Relaxed structures from a DFT study of O at the coincidence interface of Ru(0001) with Si-terminated 3C-SiC(111)

They can include metastable forms and reference structures, such as a clean host or a free molecule. Learned potentials proposed many of the starting structures, and made any amorphous part.

A periodic cell (ORu96), relaxed in r2SCAN:
97
Lattice="10.8164 0 0 -5.4082 9.3673 0 0 0 12.787" pbc="T T T"
O 1.353 0.78 0.433
Ru 5.413 1.553 1.07
Ru 8.109 1.552 1.071
Ru -1.346 3.909 1.07
Ru 1.354 3.906 1.072
Ru 4.052 3.909 1.069
Ru 6.761 3.902 1.063
Ru -2.695 6.245 1.07
Ru -0.002 6.242 1.067
Ru 2.707 6.242 1.067
Ru 5.401 6.245 1.07
Ru -1.347 8.584 1.072
Ru 1.354 8.589 1.066
Ru 4.053 8.584 1.073
Ru -0.16 1.652 1.195
Ru 2.865 1.653 1.194
Ru -4.055 8.401 1.194
Ru 1.352 0.78 3.235
Ru 4.084 0.768 3.234
Ru 6.761 0.779 3.204
Ru 9.436 0.769 3.234
Ru 5.415 3.127 3.207
Ru 8.104 3.127 3.207
Ru -0.004 3.152 3.233
Ru 2.709 3.152 3.233
Ru -1.352 5.464 3.203
Ru 1.352 5.465 3.208
Ru 4.057 5.464 3.204
Ru 6.76 5.455 3.207
Ru -2.68 7.786 3.233
Ru 0.002 7.805 3.207
Ru 2.702 7.805 3.208
Ru 5.385 7.787 3.233
Ru -0.004 1.563 5.332
Ru 2.709 1.563 5.332
Ru 5.417 1.565 5.335
Ru 8.104 1.566 5.335
Ru -1.36 3.907 5.335
Ru 1.353 3.909 5.338
Ru 4.065 3.907 5.336
Ru 6.761 3.902 5.339
Ru -2.703 6.234 5.335
Ru 0.001 6.244 5.331
Ru 2.704 6.244 5.331
Ru 5.409 6.234 5.335
Ru -4.055 8.581 5.331
Ru -1.344 8.581 5.338
Ru 1.353 8.585 5.331
Ru 4.051 8.581 5.338
Ru 4.07 0.776 7.447
Ru 9.452 0.775 7.447
Ru -0.003 3.136 7.448
Ru 2.707 3.135 7.448
Ru -2.694 7.796 7.448
Ru 5.399 7.796 7.448
Ru 1.353 0.78 7.453
Ru 6.76 0.779 7.461
Ru 5.411 3.124 7.469
Ru 8.111 3.124 7.469
Ru -1.35 5.464 7.46
Ru 1.352 5.468 7.459
Ru 4.055 5.465 7.461
Ru 6.761 5.461 7.469
Ru 0.006 7.803 7.459
Ru 2.7 7.804 7.459
Ru -0.057 1.595 9.512
Ru 2.764 1.594 9.512
Ru -4.055 8.519 9.512
Ru 5.41 1.559 9.588
Ru 8.111 1.559 9.589
Ru -1.35 3.905 9.589
Ru 1.353 3.91 9.581
Ru 4.056 3.904 9.588
Ru 6.762 3.902 9.603
Ru -2.701 6.244 9.588
Ru 0.002 6.244 9.595
Ru 2.703 6.245 9.596
Ru 5.407 6.243 9.588
Ru -1.343 8.582 9.58
Ru 1.353 8.584 9.596
Ru 4.05 8.581 9.581
Ru 1.352 0.78 11.346
Ru 4.063 0.785 11.699
Ru 6.76 0.783 11.724
Ru 9.459 0.785 11.699
Ru -0.007 3.126 11.699
Ru 2.712 3.125 11.698
Ru 5.404 3.119 11.725
Ru 8.118 3.119 11.726
Ru -1.354 5.463 11.724
Ru 1.352 5.46 11.725
Ru 4.06 5.463 11.724
Ru 6.761 5.47 11.725
Ru -2.705 7.798 11.699
Ru -0.003 7.808 11.725
Ru 2.709 7.808 11.725
Ru 5.41 7.798 11.698

A periodic cell (ORu96), relaxed in r2SCAN:
97
Lattice="10.8164 0 0 -5.4082 9.3673 0 0 0 12.787" pbc="T T T"
Ru -0.178 1.46 1.015
Ru 2.879 1.459 1.016
Ru -1.387 3.922 1.049
Ru 4.087 3.921 1.048
Ru 1.35 4.106 1.014
Ru -4.058 8.55 1.048
Ru 5.404 1.554 1.064
Ru 8.114 1.554 1.064
Ru 6.758 3.895 1.072
Ru -2.7 6.249 1.073
Ru 0.007 6.244 1.064
Ru 2.694 6.245 1.064
Ru 5.4 6.248 1.073
Ru -1.35 8.593 1.064
Ru 1.351 8.587 1.066
Ru 4.05 8.594 1.064
O 1.351 2.343 1.892
Ru 4.086 0.763 3.234
Ru 6.758 0.786 3.201
Ru 9.43 0.763 3.233
Ru 5.395 3.127 3.205
Ru 8.119 3.126 3.205
Ru -1.352 5.455 3.205
Ru 1.35 5.501 3.233
Ru 4.052 5.454 3.205
Ru 6.758 5.465 3.201
Ru -2.715 7.814 3.205
Ru -0.007 7.803 3.2
Ru 2.707 7.803 3.2
Ru 5.414 7.814 3.205
Ru 1.349 0.682 3.256
Ru -0.087 3.172 3.254
Ru 2.787 3.172 3.256
Ru -0.009 1.557 5.343
Ru 2.709 1.557 5.344
Ru 5.411 1.561 5.34
Ru 8.106 1.561 5.34
Ru -1.363 3.908 5.348
Ru 1.35 3.911 5.343
Ru 4.063 3.908 5.349
Ru 6.759 3.904 5.333
Ru -2.707 6.244 5.333
Ru -0.004 6.249 5.339
Ru 2.704 6.249 5.339
Ru 5.406 6.245 5.333
Ru -4.058 8.577 5.348
Ru -1.351 8.582 5.339
Ru 1.35 8.586 5.328
Ru 4.051 8.583 5.339
Ru 1.35 0.78 7.465
Ru 4.056 0.78 7.465
Ru 6.758 0.777 7.462
Ru 9.46 0.78 7.465
Ru -0.002 3.123 7.465
Ru 2.702 3.123 7.465
Ru 5.408 3.125 7.462
Ru 8.108 3.126 7.463
Ru -1.357 5.465 7.462
Ru 1.35 5.467 7.465
Ru 4.057 5.465 7.463
Ru 6.758 5.465 7.46
Ru -2.707 7.803 7.462
Ru 0 7.808 7.462
Ru 2.699 7.808 7.462
Ru 5.407 7.804 7.463
Ru -0.001 1.562 9.595
Ru 2.702 1.561 9.594
Ru 5.413 1.563 9.585
Ru 8.104 1.563 9.586
Ru -1.355 3.904 9.597
Ru 1.35 3.903 9.594
Ru 4.056 3.904 9.598
Ru 6.758 3.909 9.591
Ru -2.71 6.242 9.591
Ru -0.007 6.25 9.586
Ru 2.706 6.249 9.586
Ru 5.411 6.242 9.591
Ru -4.058 8.586 9.598
Ru -1.352 8.581 9.585
Ru 1.35 8.586 9.591
Ru 4.053 8.581 9.585
Ru 1.351 0.777 11.713
Ru 4.07 0.771 11.69
Ru 6.758 0.779 11.714
Ru 9.446 0.771 11.69
Ru -0.005 3.125 11.713
Ru 2.705 3.125 11.713
Ru 5.411 3.125 11.714
Ru 8.105 3.125 11.715
Ru -1.358 5.468 11.715
Ru 1.35 5.484 11.69
Ru 4.058 5.468 11.715
Ru 6.758 5.465 11.729
Ru -2.706 7.801 11.714
Ru -0.001 7.808 11.714
Ru 2.702 7.807 11.714
Ru 5.406 7.801 11.715

A periodic cell (ORu95), relaxed in r2SCAN:
96
Lattice="10.8164 0 0 -5.4082 9.3673 0 0 0 12.787" pbc="T T T"
O 0.002 1.558 0.082
Ru 2.739 1.559 1.098
Ru 5.407 1.553 1.077
Ru 8.075 1.559 1.098
Ru -1.372 3.929 1.097
Ru 1.371 3.929 1.098
Ru 4.058 3.9 1.082
Ru 6.756 3.9 1.083
Ru -2.701 6.242 1.077
Ru -0.001 6.24 1.079
Ru 2.7 6.242 1.077
Ru 5.407 6.238 1.084
Ru -4.041 8.55 1.098
Ru -1.353 8.582 1.078
Ru 1.351 8.582 1.078
Ru 4.04 8.551 1.098
Ru 1.33 0.788 3.204
Ru 4.063 0.773 3.217
Ru 6.753 0.773 3.217
Ru 9.484 0.789 3.204
Ru 0 3.094 3.203
Ru 2.697 3.116 3.199
Ru 5.407 3.12 3.218
Ru 8.116 3.115 3.199
Ru -1.354 5.468 3.216
Ru 1.352 5.469 3.216
Ru 4.057 5.459 3.218
Ru 6.757 5.46 3.218
Ru -2.699 7.798 3.215
Ru -0.001 7.803 3.21
Ru 2.697 7.798 3.216
Ru 5.407 7.809 3.199
Ru -0.001 1.558 5.315
Ru 2.699 1.554 5.337
Ru 5.409 1.559 5.343
Ru 8.116 1.554 5.338
Ru -1.346 3.897 5.336
Ru 1.346 3.897 5.337
Ru 4.055 3.898 5.338
Ru 6.76 3.899 5.338
Ru -2.706 6.24 5.344
Ru -0.001 6.24 5.343
Ru 2.706 6.24 5.343
Ru 5.408 6.242 5.338
Ru -4.054 8.588 5.337
Ru -1.353 8.583 5.343
Ru 1.353 8.583 5.342
Ru 4.054 8.588 5.336
Ru 1.353 0.776 7.466
Ru 4.054 0.778 7.475
Ru 6.762 0.778 7.475
Ru 9.463 0.776 7.465
Ru 0 3.121 7.466
Ru 2.702 3.118 7.451
Ru 5.408 3.12 7.473
Ru 8.113 3.118 7.451
Ru -1.352 5.458 7.474
Ru 1.352 5.458 7.474
Ru 4.057 5.461 7.473
Ru 6.76 5.46 7.473
Ru -2.706 7.804 7.474
Ru -0.001 7.803 7.471
Ru 2.706 7.805 7.474
Ru 5.407 7.804 7.451
Ru 0 1.557 9.567
Ru 2.702 1.556 9.609
Ru 5.408 1.558 9.6
Ru 8.116 1.556 9.611
Ru -1.35 3.897 9.61
Ru 1.35 3.897 9.611
Ru 4.055 3.898 9.598
Ru 6.762 3.899 9.599
Ru -2.704 6.24 9.6
Ru 0 6.24 9.597
Ru 2.705 6.241 9.6
Ru 5.409 6.243 9.598
Ru -4.057 8.585 9.61
Ru -1.352 8.583 9.597
Ru 1.353 8.582 9.597
Ru 4.056 8.586 9.611
Ru 1.396 0.752 11.734
Ru 4.05 0.775 11.733
Ru 6.765 0.776 11.733
Ru 9.42 0.751 11.736
Ru 2.711 3.123 11.748
Ru 5.407 3.119 11.729
Ru 8.103 3.123 11.748
Ru 0 3.17 11.736
Ru -1.349 5.457 11.733
Ru 1.347 5.456 11.734
Ru 4.056 5.461 11.729
Ru 6.759 5.461 11.73
Ru -2.707 7.809 11.733
Ru -0.001 7.802 11.727
Ru 2.706 7.809 11.734
Ru 5.407 7.793 11.748

A periodic cell (C36ORu84Si36), relaxed in r2SCAN with the first 30 atoms held:
157
Lattice="8.1126 4.6838 0 -8.1126 4.6838 0 0 0 25.0647" pbc="T T T"
Si 0.049 0.054 21.236
Si -2.673 1.611 21.236
Si 2.736 1.611 21.236
Si -5.365 3.158 21.236
Si 0.044 3.159 21.236
Si 5.453 3.158 21.236
Si -2.655 4.737 21.236
Si 2.754 4.737 21.236
Si 0.032 6.295 21.236
C 0.943 1.608 21.711
C -1.761 6.291 21.711
C 3.647 6.291 21.711
C -1.761 3.169 21.886
C 3.648 3.169 21.886
C -4.466 4.73 21.921
C 0.943 4.73 21.921
C 6.351 4.73 21.921
C 0.943 7.853 21.886
Ru -1.768 1.61 23.75
Ru 0.943 1.608 23.803
Ru -5.817 3.943 23.75
Ru -0.408 3.943 23.75
Ru 5 3.943 23.75
Ru -3.108 3.953 23.75
Ru 2.301 3.953 23.75
Ru -4.472 6.295 23.75
Ru -1.761 6.291 23.803
Ru 0.937 6.294 23.75
Ru 3.647 6.291 23.803
Ru -0.404 8.637 23.75
Ru -3.122 2.395 0.759
Ru -0.435 2.389 0.761
Ru 2.288 2.395 0.76
Ru -7.184 4.718 0.757
Ru -4.483 4.728 0.765
Ru -1.775 4.717 0.758
Ru 0.927 4.728 0.763
Ru 3.633 4.717 0.758
Ru 6.336 4.729 0.765
Ru -3.139 7.074 0.759
Ru -0.416 7.08 0.76
Ru 2.268 7.075 0.76
Ru -1.799 1.604 2.877
Ru 0.907 1.603 2.896
Ru -5.853 3.946 2.886
Ru -3.148 3.947 2.875
Ru -0.443 3.946 2.876
Ru 2.261 3.948 2.877
Ru 4.965 3.946 2.877
Ru -4.501 6.287 2.876
Ru -1.797 6.287 2.891
Ru 0.907 6.285 2.876
Ru 3.611 6.288 2.89
Ru -0.443 8.632 2.882
Ru -3.17 2.387 5.009
Ru -0.467 2.387 5.013
Ru 2.243 2.387 5.014
Ru -7.228 4.72 5.003
Ru -4.524 4.723 5.024
Ru -1.822 4.721 5.011
Ru 0.885 4.723 5.018
Ru 3.587 4.722 5.012
Ru 6.291 4.723 5.023
Ru -3.172 7.069 5.004
Ru -0.464 7.065 5.014
Ru 2.238 7.07 5.014
Ru -1.836 1.607 7.129
Ru 0.869 1.603 7.145
Ru -0.495 3.95 7.146
Ru 4.91 3.944 7.145
Ru -4.533 6.282 7.137
Ru -1.838 6.28 7.149
Ru 0.88 6.286 7.135
Ru -0.492 8.617 7.14
Ru -5.895 3.942 7.156
Ru -3.198 3.941 7.154
Ru 2.217 3.94 7.152
Ru 3.565 6.287 7.156
Ru -3.217 2.38 9.242
Ru -0.495 2.394 9.246
Ru -7.273 4.724 9.225
Ru 0.844 4.718 9.24
Ru 6.23 4.725 9.232
Ru 2.212 2.381 9.251
Ru -4.566 4.72 9.278
Ru -1.872 4.723 9.27
Ru 3.541 4.731 9.271
Ru -0.504 7.041 9.255
Ru -3.196 7.062 9.255
Ru 2.216 7.069 9.297
Ru -0.666 8.538 11.241
Ru -1.916 1.611 11.29
Ru 0.834 1.755 11.327
Ru -0.483 3.911 11.338
Ru 4.924 3.901 11.337
Ru -3.205 3.956 11.348
Ru 2.196 3.963 11.349
Ru -4.6 6.298 11.336
Ru 0.801 6.25 11.325
Ru -5.837 3.881 11.384
Ru -1.872 6.274 11.417
Ru 3.551 6.286 11.434
O -7.449 4.727 12.384
Si -2.53 1.613 13.647
Si -5.302 3.207 13.696
Si 0.1 3.201 13.696
Si 5.504 3.222 13.658
Si -2.631 4.681 13.653
Si 2.785 4.681 13.654
Si -5.244 6.311 13.713
Si 0.157 6.288 13.683
Si -7.926 4.732 14.002
C -1.701 6.293 14.224
C 3.726 6.282 14.226
C 1.046 1.654 14.394
C -1.695 3.171 14.363
C 3.729 3.188 14.379
C -4.399 4.734 14.387
C 1.013 4.731 14.38
C 6.463 4.736 14.363
C 1.031 7.827 14.439
Si -1.71 3.172 16.231
Si 3.705 3.178 16.243
Si -4.415 4.733 16.247
Si 0.998 4.732 16.245
Si 6.409 4.737 16.25
Si -1.717 6.292 16.177
Si 3.702 6.29 16.181
Si 1.015 1.643 16.271
Si 1.009 7.832 16.287
C -3.521 3.157 16.835
C -0.82 4.744 16.832
C 4.6 4.747 16.837
C -3.505 6.297 16.84
C -0.818 7.839 16.843
C -0.801 1.618 16.859
C 1.905 3.184 16.878
C -6.221 4.74 16.869
C 1.917 6.281 16.859
Si -0.826 1.613 18.737
Si -3.539 3.161 18.725
Si 1.878 3.173 18.748
Si -6.24 4.737 18.744
Si -0.836 4.74 18.723
Si 4.577 4.742 18.729
Si -3.526 6.294 18.727
Si 1.889 6.288 18.739
Si -0.837 7.844 18.73
C 0.054 0.032 19.343
C -2.62 1.608 19.346
C -5.346 3.185 19.346
C 0.061 3.191 19.343
C 5.468 3.188 19.341
C -2.649 4.716 19.337
C -5.32 6.292 19.348
C 0.087 6.289 19.341
C 2.769 4.72 19.352

A periodic cell (C36ORu84Si36), relaxed in r2SCAN with the first 30 atoms held:
157
Lattice="8.1126 4.6838 0 -8.1126 4.6838 0 0 0 25.0647" pbc="T T T"
Si 0.049 0.054 21.236
Si -2.673 1.611 21.236
Si 2.736 1.611 21.236
Si -5.365 3.158 21.236
Si 0.044 3.159 21.236
Si 5.453 3.158 21.236
Si -2.655 4.737 21.236
Si 2.754 4.737 21.236
Si 0.032 6.295 21.236
C 0.943 1.608 21.711
C -1.761 6.291 21.711
C 3.647 6.291 21.711
C -1.761 3.169 21.886
C 3.648 3.169 21.886
C -4.466 4.73 21.921
C 0.943 4.73 21.921
C 6.351 4.73 21.921
C 0.943 7.853 21.886
Ru -1.768 1.61 23.75
Ru 0.943 1.608 23.803
Ru -5.817 3.943 23.75
Ru -0.408 3.943 23.75
Ru 5 3.943 23.75
Ru -3.108 3.953 23.75
Ru 2.301 3.953 23.75
Ru -4.472 6.295 23.75
Ru -1.761 6.291 23.803
Ru 0.937 6.294 23.75
Ru 3.647 6.291 23.803
Ru -0.404 8.637 23.75
Ru -3.118 2.399 0.759
Ru -0.434 2.395 0.758
Ru 2.29 2.399 0.758
Ru -7.182 4.721 0.759
Ru -4.48 4.734 0.763
Ru -1.773 4.721 0.76
Ru 0.929 4.732 0.763
Ru 3.635 4.721 0.759
Ru 6.337 4.734 0.763
Ru -3.138 7.078 0.758
Ru -0.414 7.082 0.759
Ru 2.27 7.078 0.758
Ru -1.792 1.612 2.879
Ru 0.911 1.613 2.891
Ru -5.847 3.952 2.876
Ru -3.145 3.957 2.875
Ru -0.44 3.954 2.879
Ru 2.264 3.957 2.879
Ru 4.969 3.954 2.875
Ru -4.498 6.296 2.876
Ru -1.794 6.298 2.89
Ru 0.911 6.294 2.878
Ru 3.615 6.297 2.888
Ru -0.441 8.64 2.874
Ru -3.161 2.395 5.007
Ru -0.461 2.4 5.012
Ru 2.245 2.401 5.012
Ru -7.223 4.734 5.008
Ru -4.521 4.74 5.017
Ru -1.817 4.735 5.009
Ru 0.891 4.734 5.022
Ru 3.595 4.734 5.007
Ru 6.298 4.739 5.019
Ru -3.169 7.085 5.011
Ru -0.455 7.081 5.006
Ru 2.242 7.081 5.01
Ru 0.882 1.616 7.144
Ru -3.194 3.949 7.129
Ru -5.885 3.959 7.14
Ru -0.484 3.972 7.144
Ru 4.923 3.968 7.145
Ru -4.527 6.309 7.146
Ru -1.827 6.316 7.133
Ru 0.883 6.307 7.149
Ru 3.581 6.302 7.142
Ru -0.488 8.634 7.133
Ru -1.827 1.622 7.151
Ru 2.23 3.958 7.154
Ru -0.484 2.401 9.234
Ru -7.257 4.716 9.217
Ru -4.559 4.749 9.249
Ru -1.895 4.774 9.213
Ru -3.198 2.403 9.265
Ru 2.217 2.397 9.26
Ru 0.863 4.75 9.254
Ru 6.272 4.742 9.26
Ru 3.561 4.753 9.26
Ru -3.192 7.099 9.267
Ru -0.49 7.078 9.255
Ru 2.229 7.081 9.268
Ru -0.632 4.065 11.236
Ru 0.868 1.454 11.331
Ru -1.89 1.621 11.312
Ru -5.89 3.942 11.339
Ru -3.172 4.023 11.316
Ru 4.938 3.951 11.335
Ru 0.818 6.323 11.342
Ru -0.45 8.674 11.325
Ru 2.317 4.044 11.387
Ru -4.583 6.3 11.351
Ru -1.866 6.308 11.392
Ru 3.58 6.31 11.41
O 0.691 3.173 12.408
Si -2.538 1.589 13.656
Si -5.33 3.212 13.657
Si 5.482 3.213 13.654
Si -8.024 4.696 13.699
Si -2.615 4.675 13.658
Si 2.795 4.691 13.701
Si -5.253 6.259 13.718
Si 0.151 6.282 13.692
Si 0.189 3.161 13.996
C -1.705 6.285 14.229
C 3.72 6.295 14.232
C 1.04 1.552 14.401
C -1.653 3.157 14.356
C 3.707 3.159 14.379
C -4.388 4.704 14.383
C 6.412 4.72 14.373
C 1.006 7.846 14.375
C 1.025 4.752 14.453
Si -1.706 3.158 16.247
Si 3.694 3.161 16.244
Si -4.41 4.715 16.246
Si 6.399 4.721 16.237
Si -1.719 6.287 16.18
Si 3.699 6.289 16.184
Si 0.995 7.846 16.244
Si 1.012 1.566 16.273
Si 1.006 4.746 16.294
C -3.513 3.147 16.838
C -0.822 4.739 16.846
C 4.586 4.736 16.836
C -3.508 6.283 16.841
C -0.821 7.834 16.835
C -0.804 1.595 16.86
C 1.89 3.153 16.871
C -6.211 4.709 16.88
C 1.914 6.3 16.862
Si -0.828 1.601 18.738
Si -3.535 3.154 18.73
Si 1.873 3.159 18.744
Si -6.237 4.723 18.749
Si -0.84 4.736 18.732
Si 4.571 4.734 18.726
Si -3.527 6.287 18.728
Si 1.887 6.294 18.741
Si -0.837 7.84 18.725
C -2.621 1.6 19.346
C 0.057 3.183 19.344
C 5.467 3.182 19.338
C -8.057 4.709 19.344
C -2.65 4.712 19.342
C 2.761 4.714 19.347
C -5.322 6.283 19.349
C 0.085 6.287 19.342
C -5.341 3.179 19.353

A periodic cell (C36ORu83Si36), relaxed in r2SCAN with the first 30 atoms held:
156
Lattice="8.1126 4.6838 0 -8.1126 4.6838 0 0 0 25.0647" pbc="T T T"
Si 0.049 0.054 21.236
Si -2.673 1.611 21.236
Si 2.736 1.611 21.236
Si -5.365 3.158 21.236
Si 0.044 3.159 21.236
Si 5.453 3.158 21.236
Si -2.655 4.737 21.236
Si 2.754 4.737 21.236
Si 0.032 6.295 21.236
C 0.943 1.608 21.711
C -1.761 6.291 21.711
C 3.647 6.291 21.711
C -1.761 3.169 21.886
C 3.648 3.169 21.886
C -4.466 4.73 21.921
C 0.943 4.73 21.921
C 6.351 4.73 21.921
C 0.943 7.853 21.886
Ru -1.768 1.61 23.75
Ru 0.943 1.608 23.803
Ru -5.817 3.943 23.75
Ru -0.408 3.943 23.75
Ru 5 3.943 23.75
Ru -3.108 3.953 23.75
Ru 2.301 3.953 23.75
Ru -4.472 6.295 23.75
Ru -1.761 6.291 23.803
Ru 0.937 6.294 23.75
Ru 3.647 6.291 23.803
Ru -0.404 8.637 23.75
Ru -3.098 2.4 0.767
Ru -0.414 2.397 0.763
Ru 2.309 2.401 0.768
Ru -7.162 4.723 0.768
Ru -4.46 4.736 0.771
Ru -1.753 4.722 0.763
Ru 0.946 4.734 0.769
Ru 3.656 4.724 0.766
Ru 6.357 4.735 0.773
Ru -3.118 7.082 0.765
Ru -0.394 7.083 0.767
Ru 2.29 7.081 0.766
Ru -1.749 1.618 2.892
Ru 0.957 1.618 2.906
Ru -5.803 3.959 2.891
Ru -3.101 3.961 2.885
Ru -0.396 3.96 2.906
Ru 2.309 3.962 2.887
Ru 5.012 3.959 2.89
Ru -4.454 6.302 2.892
Ru -1.748 6.301 2.903
Ru 0.956 6.3 2.889
Ru 3.662 6.302 2.906
Ru -0.397 8.643 2.891
Ru -3.09 2.408 5.046
Ru -0.395 2.408 5.022
Ru 2.321 2.407 5.044
Ru -7.15 4.738 5.031
Ru -4.447 4.748 5.042
Ru -1.745 4.745 5.029
Ru 0.961 4.748 5.038
Ru 3.67 4.745 5.032
Ru 6.369 4.745 5.043
Ru -3.094 7.093 5.03
Ru -0.387 7.086 5.043
Ru 2.313 7.092 5.029
Ru -1.727 1.636 7.173
Ru 0.964 1.632 7.16
Ru -5.789 3.979 7.174
Ru -3.079 3.973 7.179
Ru -0.386 3.988 7.176
Ru 2.319 3.979 7.165
Ru 5.028 3.979 7.182
Ru -4.426 6.323 7.177
Ru -1.736 6.304 7.181
Ru 0.977 6.312 7.172
Ru 3.68 6.318 7.185
Ru -0.389 8.645 7.166
Ru -0.363 2.446 9.233
Ru -3.068 2.422 9.312
Ru 2.312 2.424 9.268
Ru -7.14 4.754 9.266
Ru -4.44 4.775 9.271
Ru -1.698 4.75 9.331
Ru 0.947 4.761 9.293
Ru 3.686 4.776 9.283
Ru 6.386 4.768 9.293
Ru -3.066 7.109 9.296
Ru -0.385 7.074 9.303
Ru 2.345 7.105 9.279
Ru 1.052 1.618 11.345
Ru -5.774 3.943 11.34
Ru -3.11 4.04 11.34
Ru 2.376 4.035 11.321
Ru 0.953 6.333 11.347
Ru -0.349 8.705 11.349
Ru -1.754 1.669 11.375
Ru 5.055 3.951 11.35
Ru -4.497 6.338 11.351
Ru -1.735 6.339 11.487
Ru 3.709 6.335 11.478
O -0.252 2.94 12.166
Si 2.692 4.663 13.644
Si 0.072 6.276 13.643
Si -2.638 1.585 13.671
Si -5.422 3.204 13.66
Si 5.395 3.208 13.663
Si -2.731 4.683 13.668
Si -5.352 6.276 13.681
Si -0.008 9.349 13.69
Si -0.037 3.125 13.807
C -1.787 6.282 14.203
C 3.614 6.273 14.208
C 0.918 1.57 14.303
C 0.893 4.679 14.321
C -1.808 3.159 14.385
C 3.621 3.156 14.364
C -4.498 4.718 14.375
C 6.324 4.715 14.377
C 0.92 7.826 14.368
Si 0.931 1.576 16.212
Si -1.796 3.157 16.244
Si 3.628 3.157 16.227
Si -4.488 4.716 16.236
Si 0.92 4.707 16.213
Si 6.331 4.718 16.237
Si -1.778 6.282 16.166
Si 3.627 6.276 16.17
Si 0.925 7.834 16.23
C -0.87 1.596 16.843
C -3.597 3.142 16.837
C 1.822 3.144 16.835
C -0.886 4.73 16.823
C 4.522 4.729 16.83
C -3.567 6.28 16.825
C 1.837 6.268 16.817
C -0.883 7.828 16.829
C -6.29 4.715 16.85
Si -0.864 1.6 18.727
Si -3.583 3.151 18.725
Si 1.83 3.155 18.723
Si -6.282 4.724 18.73
Si -0.875 4.731 18.718
Si 4.532 4.731 18.721
Si -3.564 6.284 18.718
Si 1.842 6.278 18.716
Si -0.875 7.836 18.72
C 0.02 0.024 19.339
C -2.655 1.598 19.34
C 2.756 1.598 19.336
C -5.385 3.173 19.339
C 0.025 3.181 19.337
C 5.433 3.179 19.335
C -2.683 4.708 19.334
C 2.726 4.708 19.338
C 0.051 6.282 19.334

A periodic cell (C36ORu84Si36), relaxed in r2SCAN with the first 30 atoms held:
157
Lattice="8.1126 4.6838 0 -8.1126 4.6838 0 0 0 25.0647" pbc="T T T"
Si 0.049 0.054 21.236
Si -2.673 1.611 21.236
Si 2.736 1.611 21.236
Si -5.365 3.158 21.236
Si 0.044 3.159 21.236
Si 5.453 3.158 21.236
Si -2.655 4.737 21.236
Si 2.754 4.737 21.236
Si 0.032 6.295 21.236
C 0.943 1.608 21.711
C -1.761 6.291 21.711
C 3.647 6.291 21.711
C -1.761 3.169 21.886
C 3.648 3.169 21.886
C -4.466 4.73 21.921
C 0.943 4.73 21.921
C 6.351 4.73 21.921
C 0.943 7.853 21.886
Ru -1.768 1.61 23.75
Ru 0.943 1.608 23.803
Ru -5.817 3.943 23.75
Ru -0.408 3.943 23.75
Ru 5 3.943 23.75
Ru -3.108 3.953 23.75
Ru 2.301 3.953 23.75
Ru -4.472 6.295 23.75
Ru -1.761 6.291 23.803
Ru 0.937 6.294 23.75
Ru 3.647 6.291 23.803
Ru -0.404 8.637 23.75
Ru -3.104 2.381 0.765
Ru -0.421 2.377 0.767
Ru 2.304 2.381 0.763
Ru -7.168 4.705 0.767
Ru -4.465 4.716 0.771
Ru -1.759 4.705 0.766
Ru 0.944 4.715 0.771
Ru 3.649 4.704 0.765
Ru 6.352 4.716 0.771
Ru -3.125 7.061 0.767
Ru -0.4 7.064 0.764
Ru 2.284 7.06 0.766
Ru -1.762 1.575 2.892
Ru 0.942 1.574 2.904
Ru -5.817 3.915 2.89
Ru -3.114 3.918 2.89
Ru -0.408 3.916 2.89
Ru 2.295 3.918 2.894
Ru 5 3.916 2.889
Ru -4.467 6.259 2.892
Ru -1.762 6.258 2.905
Ru 0.942 6.258 2.89
Ru 3.646 6.257 2.904
Ru -0.409 8.602 2.89
Ru -3.11 2.335 5.03
Ru -0.413 2.337 5.034
Ru 2.298 2.338 5.027
Ru -7.174 4.673 5.031
Ru -4.466 4.675 5.041
Ru -1.762 4.673 5.03
Ru 0.943 4.673 5.047
Ru 3.644 4.671 5.03
Ru 6.349 4.674 5.044
Ru -3.116 7.02 5.034
Ru -0.407 7.018 5.028
Ru 2.291 7.018 5.032
Ru -1.757 1.533 7.175
Ru 0.949 1.537 7.172
Ru -5.825 3.875 7.167
Ru -3.108 3.868 7.17
Ru -0.417 3.882 7.175
Ru 2.301 3.867 7.184
Ru 4.989 3.873 7.177
Ru -4.462 6.223 7.172
Ru -1.764 6.221 7.178
Ru 0.947 6.216 7.176
Ru 3.647 6.21 7.176
Ru -0.409 8.548 7.172
Ru -3.121 2.283 9.279
Ru -0.406 2.305 9.277
Ru 2.291 2.296 9.294
Ru -4.465 4.621 9.261
Ru 0.95 4.633 9.283
Ru 3.635 4.649 9.317
Ru 6.349 4.63 9.278
Ru -7.183 4.653 9.286
Ru -1.77 4.652 9.298
Ru -3.114 6.986 9.317
Ru -0.41 6.969 9.291
Ru 2.303 6.971 9.279
Ru -1.802 1.506 11.348
Ru -5.805 3.8 11.306
Ru -0.393 3.819 11.35
Ru -3.087 3.869 11.34
Ru -4.454 6.103 11.325
Ru 0.893 1.487 11.407
Ru 5.034 3.831 11.352
Ru 0.917 6.195 11.357
Ru -0.392 8.576 11.352
Ru 2.287 3.849 11.462
Ru -1.751 6.201 11.461
Ru 3.639 6.194 11.465
O -4.626 5.736 13.401
Si 2.479 2.338 13.492
Si 0.029 0.084 13.648
Si -5.393 3.202 13.627
Si -2.557 4.622 13.647
Si -2.591 1.644 13.666
Si -0.023 3.308 13.687
Si 5.399 3.285 13.692
Si 2.695 4.859 13.683
Si 0.078 6.371 13.657
C -1.785 6.329 14.205
C 3.665 6.378 14.24
C 0.896 1.736 14.261
C -4.333 4.624 14.289
C -1.728 3.168 14.411
C 3.637 3.416 14.437
C 0.917 4.826 14.393
C 6.37 4.776 14.378
C 0.948 7.925 14.353
Si 0.942 1.668 16.188
Si -4.462 4.798 16.192
Si 0.934 4.791 16.246
Si 6.359 4.776 16.24
Si -1.766 6.332 16.164
Si 3.653 6.343 16.185
Si 0.947 7.903 16.218
Si -1.754 3.204 16.253
Si 3.638 3.256 16.257
C -3.574 3.217 16.817
C 1.831 3.216 16.846
C -6.267 4.793 16.809
C -0.875 4.785 16.839
C 1.861 6.345 16.834
C -3.56 6.352 16.808
C -0.863 7.877 16.824
C -0.842 1.647 16.852
C 4.554 4.803 16.857
Si -0.849 1.633 18.732
Si -3.572 3.196 18.717
Si 1.837 3.193 18.729
Si -6.268 4.767 18.711
Si -0.868 4.767 18.726
Si 4.549 4.774 18.733
Si -3.559 6.322 18.712
Si 1.855 6.323 18.723
Si -0.862 7.867 18.717
C 0.034 0.052 19.333
C -2.643 1.638 19.341
C 2.763 1.631 19.334
C -5.374 3.213 19.336
C 0.032 3.212 19.343
C 5.444 3.21 19.335
C -2.678 4.744 19.333
C 2.736 4.742 19.34
C 0.061 6.312 19.337
